Computed properties of TaNb2Ag6 (R-3m)

This crystal was derived from NbCu2 (P6/mmm; itself a constructed crystal) by replacing Cu by Ag, then replacing 33.3% of the Nb by Ta in an ordered pattern.

r2SCAN: meta-GGA DFT (our DFT code), gave the structure
HSE06: hybrid DFT (our DFT code), relaxed for itself
PBEsol: plane-wave DFT (our DFT code), relaxed for itself
PET-OMat-S: machine-learned potential, relaxed for itself

Computing times, on virtual CPUs of a shared AMD EPYC server
Method | k-points | One run
r2SCAN (our DFT code) | 6×6×6 | 48 s on 1 CPU
r2SCAN (VASP) | 6×6×6 | not given
PBEsol (our DFT code) | 6×6×6 | 43 s on 1 CPU
r2SCAN+D3(BJ)+SOC (our DFT code) | 6×6×6 | 59 s on 2 CPUs
HSE06 (our DFT code) | 6×6×6 | 70 s on 6 CPUs
PET-OMat-S | n/a | under 1 s on 1 CPU
One run is the wall time to compute the 9-atom cell from scratch, at fixed geometry with those k-points, plus any analysis of its bands, orbitals and charges, which differs between methods.

HSE06 tends to make a metal's bands too wide and its moments too large, so a GGA is often nearer to measurement. The density of states is a broadened average over interpolated bands, and can be 20% or more from the value at the Fermi level itself.

The crystal is trigonal (R-3m). Its primitive cell in POSCAR format:
TaNb2Ag6
1.0
-2.7009 4.0555 -2.3414
-2.7009 -4.0555 -2.3414
-2.7009 0 4.6829
Ag Ta Nb
6 1 2
Direct
0.5 0.8337 0.1663
0.8337 0.1663 0.5
0.1663 0.5 0.8337
0.8337 0.5 0.1663
0.1663 0.8337 0.5
0.5 0.1663 0.8337
0 0 0
0.3353 0.3353 0.3353
0.6647 0.6647 0.6647

Property | r2SCAN | HSE06 | PBEsol | PET-OMat-S
Formation energy (eV/atom) | 0.287 | 0.319 | 0.213 | 0.288
Volume per atom (Å³) | 17.10 | 17.17 | 16.65 | 17.51
Bulk modulus (GPa) | n/a | n/a | 164 | 131
Density of states within 0.4 eV of E_F (states/eV per atom) | 0.36 | 0.26 | 0.38 | n/a
Shear modulus (GPa) | n/a | n/a | 70 | 50
Debye temperature from elasticity (K) | n/a | n/a | 326 | 277

It has no band gap in r2SCAN. It has none in HSE06 either.

At 0 K, PBEsol finds no imaginary vibration at the zone centre. In r2SCAN it is unstable against its elements.